Relaxed structures: I-43d Y2C3(110) on Pm-3m RuAl(110)

1 cell of Y2C3(110) on 4 of RuAl(110), with [1-11] along [1-12]; the film is strained by +2.5% and +2.5% in the plane and −1.3% along its normal. The learned potential PET-MAD placed the film on the substrate, for up to three pairs of terminations. DFT then relaxed up to 6 Å on each side of the interface, with the rest of the substrate held and the rest of the film rigid, and the same atoms of each slab alone.

The interface (24 Al, 24 C, 24 Ru and 16 Y atoms), relaxed in r2SCAN+rVV10:
88
Lattice="5.9573 4.2124 0 -5.9573 4.2124 0 0 0 35.84" pbc="T T F"
Ru -2.975 2.103 6.563
Ru 0.003 2.103 6.563
Al -4.465 4.21 6.597
Al -1.486 4.21 6.597
Al 1.493 4.21 6.597
Al 4.471 4.21 6.597
Ru -2.975 6.316 6.563
Ru 0.003 6.316 6.563
Al -1.487 2.102 8.635
Al 1.491 2.102 8.635
Al -1.487 6.315 8.635
Al 1.491 6.315 8.635
Ru -2.977 4.208 8.669
Ru 0.002 4.208 8.669
Ru 2.981 4.208 8.669
Ru 0.002 8.421 8.669
Ru -2.977 2.105 10.738
Ru 0.002 2.105 10.738
Ru -2.977 6.317 10.738
Ru 0.001 6.317 10.738
Al -4.467 4.211 10.754
Al -1.488 4.211 10.754
Al 1.491 4.211 10.754
Al 4.469 4.211 10.754
Al -1.493 2.11 12.819
Al 1.525 2.101 12.818
Al 1.457 6.324 12.821
Ru -2.975 4.209 12.872
Ru 0.014 4.21 12.873
Ru 2.973 4.212 12.882
Al -1.481 6.314 12.865
Ru 0 8.423 12.877
Ru 0.054 2.101 14.88
Ru 2.912 6.31 14.888
Al -4.445 4.211 15.004
Al -1.479 4.228 14.988
Al 4.471 4.198 15.003
Ru -2.961 6.307 14.991
Ru 0.001 6.317 15.017
Al 1.462 4.204 15.052
Al -1.501 2.174 16.638
Al 1.484 2.091 16.962
Al 1.483 6.292 17.05
Al -1.48 6.191 17.058
Ru -0.062 0.049 17.222
Ru 3.01 4.236 17.216
Ru 0.022 4.155 17.359
Ru -3.064 4.151 17.466
C 4.574 3.785 18.506
Y -1.403 2.129 19.261
C -3.366 3.712 19.305
C 3.528 3.872 19.365
C -0.074 5.047 19.507
C 0.419 3.826 19.583
Y 2.014 1.873 20.056
C -3.49 3.373 20.584
Y -0.497 7.336 20.732
Y 2.221 5.087 20.933
C -0.419 1.535 21.313
Y -1.143 4.104 21.676
C 0.392 1.029 22.19
C -2.365 6.119 22.163
C 3.342 3.208 22.298
C 0.646 5.415 22.638
Y -4.007 3.775 23.246
C 1.49 5.569 23.674
Y 1.356 3.054 23.823
Y 4.327 5.123 23.801
C -1.402 3.498 24.12
Y -0.991 6.029 24.394
C -2.326 3.24 25.063
C 0.269 8.066 25.088
C 0.438 0.963 25.293
C 3.096 3.542 25.506
Y 1.931 5.922 26.073
C 2.257 3.484 26.573
Y -3.349 5.276 26.568
Y -0.526 2.978 26.676
C -0.773 5.496 27
Y 4.968 3.873 27.209
C 0.189 5.919 27.915
C 3.405 5.795 28.381
C 0.848 1.042 28.465
C -2.163 2.832 28.571
Y 1.935 3.789 28.817
C -3.931 5.396 29.037
Y -1.593 5.038 29.331
Y 1.492 7.172 29.368

The strained slab of I-43d Y2C3(110) alone (24 C and 16 Y atoms), relaxed in r2SCAN+rVV10:
40
Lattice="5.9573 4.2124 0 -5.9573 4.2124 0 0 0 24" pbc="T T F"
C 4.045 4.26 6.673
Y -1.113 2.285 6.769
C 3.529 3.185 7.083
C 0.677 3.814 7.559
C 0.149 4.977 7.639
C -2.935 3.229 7.862
Y 1.969 1.735 8.32
C -3.879 3.441 8.721
Y -0.501 7.253 8.732
Y 2.496 5.09 8.836
C -0.57 1.474 8.939
Y -1.076 3.969 9.626
C 0.164 1.46 10.07
C 3.362 3.144 10.18
C -2.337 6.028 10.157
C 0.716 5.375 10.575
Y -4.074 3.88 11.234
C 1.686 5.612 11.446
Y 1.366 3.054 11.728
Y 4.317 5.154 11.741
C -1.398 3.518 12.065
Y -0.988 6.049 12.338
C -2.322 3.26 13.008
C 0.273 8.086 13.032
C 0.442 0.983 13.238
C 3.1 3.562 13.45
Y 1.935 5.942 14.017
C 2.261 3.504 14.517
Y -3.345 5.296 14.513
Y -0.522 2.998 14.62
C -0.77 5.516 14.945
Y 4.972 3.893 15.154
C 0.193 5.939 15.86
C 3.409 5.815 16.326
C 0.851 1.062 16.41
C -2.16 2.852 16.516
Y 1.939 3.809 16.761
C -3.928 5.415 16.982
Y -1.589 5.058 17.276
Y 1.496 7.192 17.313

The interface (24 Al, 24 C, 24 Ru and 16 Y atoms), relaxed in r2SCAN+rVV10:
88
Lattice="5.9573 4.2124 0 -5.9573 4.2124 0 0 0 38.4" pbc="T T F"
Ru -2.975 2.103 7.428
Ru 0.003 2.103 7.428
Ru -2.975 6.316 7.428
Ru 0.003 6.316 7.428
Al -4.465 4.21 7.462
Al -1.486 4.21 7.462
Al 1.493 4.21 7.462
Al 4.471 4.21 7.462
Al -1.487 2.102 9.5
Al 1.491 2.102 9.5
Ru -2.977 4.208 9.534
Ru 0.002 4.208 9.534
Ru 2.981 4.208 9.534
Al -1.487 6.315 9.5
Al 1.491 6.315 9.5
Ru 0.002 8.421 9.534
Ru -2.977 2.105 11.603
Ru 0.002 2.105 11.603
Al -4.467 4.211 11.619
Al -1.488 4.211 11.619
Al 1.491 4.211 11.619
Al 4.469 4.211 11.619
Ru -2.977 6.317 11.603
Ru 0.001 6.317 11.603
Al -1.499 2.113 13.699
Al 1.499 2.108 13.701
Ru -2.982 4.208 13.733
Ru 0.006 4.21 13.748
Ru 2.993 4.212 13.739
Ru 5.942 4.21 13.739
Al -1.484 6.305 13.703
Al 1.489 6.31 13.721
Ru -0.009 2.144 15.792
Al -4.504 4.205 15.804
Ru -2.948 6.321 15.798
Ru -0.008 6.275 15.842
Ru 2.986 6.303 15.819
Al -1.507 4.208 15.863
Al 1.519 4.215 15.893
Al 4.482 4.209 15.893
Al 1.519 2.147 17.732
Al -1.481 2.116 17.854
Ru -3.102 4.203 17.907
Al -1.503 6.29 17.931
Al 1.51 6.276 17.86
Ru 3.042 4.197 18
Ru -5.926 4.207 18.077
Ru 0.03 4.215 18.276
C 0.587 4.266 20.095
Y 0.401 1.718 20.402
Y -2.293 4.075 20.389
Y 0.096 6.735 20.714
C 1.006 4.251 21.342
C -1.578 2.045 21.714
C -4.202 4.668 21.936
C 4.201 4.966 21.872
Y 2.971 2.833 22.528
C -3.384 4.451 22.999
Y -0.617 4.073 23.203
Y 2.382 6.205 23.177
C -0.383 6.571 23.19
Y -0.065 0.569 23.696
C -1.196 6.526 24.278
C 1.631 2.837 24.65
C 1.427 4.158 24.584
C -1.79 2.333 24.84
Y -2.991 4.949 25.412
C -2.627 2.37 25.887
Y 3.532 4.077 26.018
Y 0.539 6.165 25.986
C 0.274 0.244 26.221
Y 0.047 2.821 26.574
C -4.803 4.698 27.181
C -1.66 4.93 27.56
C -1.384 6.271 27.626
C 1.727 4.305 27.713
Y -2.877 2.884 28.179
C 2.474 4.577 28.799
Y 2.37 1.876 28.933
C -0.395 2.343 28.934
Y 5.339 3.977 28.913
Y -0.109 4.824 29.423
C -1.105 2.133 30
C -4.265 3.848 30.059
C 1.208 6.883 30.157
C -1.653 6.253 30.656
Y 2.986 5.341 30.959
C 3.77 3.108 31.057

The strained slab of I-43d Y2C3(110) alone (24 C and 16 Y atoms), relaxed in r2SCAN+rVV10:
40
Lattice="5.9573 4.2124 0 -5.9573 4.2124 0 0 0 24" pbc="T T F"
Y -2.558 4.061 6.627
Y 0.229 1.81 6.713
C -0.143 4.215 6.902
Y 0.121 6.625 7.207
C -2.089 1.922 7.489
C 0.996 4.022 7.56
C -4.266 4.881 8.131
C 4.332 5.087 8.158
Y 2.906 2.847 8.832
C -3.354 4.436 9.066
Y -0.693 4.095 9.485
Y 2.424 6.196 9.504
C -0.388 6.548 9.48
Y -0.03 0.514 9.943
C -1.226 6.439 10.575
C 1.449 4.117 10.8
C 1.644 2.797 10.945
C -1.781 2.448 11.102
Y -2.993 4.938 11.694
C -2.639 2.365 12.152
Y 3.52 4.072 12.283
Y 0.527 6.16 12.25
C 0.261 0.239 12.485
Y 0.035 2.816 12.838
C -4.815 4.694 13.446
C -1.672 4.925 13.824
C -1.396 6.266 13.891
C 1.715 4.301 13.977
Y -2.889 2.879 14.444
C 2.461 4.572 15.064
Y 2.357 1.871 15.198
C -0.407 2.338 15.198
Y 5.327 3.972 15.178
Y -0.121 4.819 15.688
C -1.117 2.128 16.265
C -4.277 3.843 16.323
C 1.196 6.878 16.422
C -1.665 6.248 16.92
Y 2.974 5.336 17.224
C 3.758 3.104 17.322

The interface (24 Al, 24 C, 24 Ru and 16 Y atoms), relaxed in r2SCAN+rVV10:
88
Lattice="5.9573 4.2124 0 -5.9573 4.2124 0 0 0 38.4" pbc="T T F"
Ru -2.975 2.103 7.349
Ru 0.003 2.103 7.349
Ru -2.975 6.316 7.349
Ru 0.003 6.316 7.349
Al -4.465 4.21 7.382
Al -1.486 4.21 7.382
Al 1.493 4.21 7.382
Al 4.471 4.21 7.382
Al -1.487 2.102 9.421
Al 1.491 2.102 9.421
Al -1.487 6.315 9.421
Al 1.491 6.315 9.421
Ru -2.977 4.208 9.455
Ru 0.002 4.208 9.455
Ru 2.981 4.208 9.455
Ru 0.002 8.421 9.455
Ru -2.977 2.105 11.524
Ru 0.002 2.105 11.524
Al -4.467 4.211 11.54
Al -1.488 4.211 11.54
Al 1.491 4.211 11.54
Al 4.469 4.211 11.54
Ru -2.977 6.317 11.524
Ru 0.001 6.317 11.524
Al -1.491 2.104 13.649
Al 1.503 2.111 13.648
Ru -5.934 4.227 13.638
Ru -0.036 4.215 13.63
Ru 2.984 4.213 13.639
Al 1.485 6.325 13.634
Ru -2.972 4.216 13.677
Al -1.494 6.332 13.655
Al 1.42 4.243 15.632
Ru -2.993 2.124 15.748
Al 4.53 4.246 15.69
Ru 0.021 2.11 15.756
Ru 2.983 2.117 15.794
Al -4.451 4.234 15.822
Al -1.497 4.237 15.817
Ru -0.008 6.378 15.762
Ru 2.917 4.216 17.623
Al -1.47 2.178 17.737
Al 1.481 2.067 17.908
Ru 0.134 4.256 17.868
Al -1.48 6.299 17.89
Al 1.462 6.426 17.857
Ru -2.96 4.183 18.019
Ru -0.071 0.06 18.117
C -0.034 0.889 19.85
Y 3.163 4.663 20.047
Y -0.94 3.931 20.36
C -0.058 1.507 20.996
C 3.688 2.865 21.63
C 0.829 5.134 21.58
C -2.73 5.875 21.552
Y -4.055 3.826 22.028
C 1.873 5.483 22.258
Y 1.263 2.865 22.85
Y 4.348 5.033 22.915
C -1.322 3.385 23.131
Y -0.917 5.869 23.359
C 0.62 0.8 24.037
C -2.363 3.299 23.958
C 0.33 7.899 24.014
C 3.079 3.702 24.51
Y 1.95 5.94 25.115
C 2.173 3.332 25.419
Y -0.512 2.948 25.621
Y -3.476 5.072 25.653
C -0.743 5.451 25.799
Y 4.928 3.758 26.186
C 0.145 5.311 26.782
C 0.616 1.042 27.216
C -2.39 2.98 27.245
C 3.251 5.866 27.227
Y 1.907 3.923 27.864
C 1.45 1.355 28.239
Y 1.342 7.264 28.435
Y -1.619 4.943 28.513
Y -1.056 1.553 28.988
C -1 7.462 28.987
C 3.782 3.064 29.664
C 0.088 3.53 29.834
C 0.442 4.732 30.146
C -2.999 3.866 30.34
Y 1.931 1.928 30.461
C -4.072 3.505 30.936
Y -0.277 6.744 31.17

The strained slab of I-43d Y2C3(110) alone (24 C and 16 Y atoms), relaxed in r2SCAN+rVV10:
40
Lattice="5.9573 4.2124 0 -5.9573 4.2124 0 0 0 25.6" pbc="T T F"
Y 2.814 4.786 7.224
C -0.946 1.411 7.579
Y -1.002 4.02 7.89
C 0.131 1.81 8.154
C 3.44 2.804 8.312
C -2.729 5.778 8.604
C 0.82 5.2 8.679
C 1.953 5.558 9.345
Y -3.954 3.808 9.439
Y 1.407 2.978 9.945
Y 4.343 5.218 10.041
C -1.405 3.533 10.224
Y -0.941 6.039 10.499
C 0.621 0.972 11.203
C -2.303 3.283 11.207
C 0.354 8.06 11.197
C 3.155 3.692 11.616
Y 2.005 5.999 12.285
C 2.333 3.448 12.649
Y -0.457 3.05 12.776
Y -3.422 5.174 12.808
C -0.689 5.553 12.954
Y 4.982 3.86 13.341
C 0.2 5.413 13.937
C 0.67 1.145 14.371
C -2.336 3.082 14.4
C 3.306 5.968 14.382
Y 1.961 4.026 15.019
C 1.505 1.457 15.394
Y 1.397 7.366 15.589
Y -1.564 5.045 15.668
Y -1.002 1.655 16.143
C -0.946 7.564 16.142
C 3.836 3.166 16.819
C 0.142 3.632 16.989
C 0.496 4.834 17.301
C -2.945 3.968 17.495
Y 1.986 2.03 17.616
C -4.018 3.607 18.091
Y -0.223 6.846 18.325
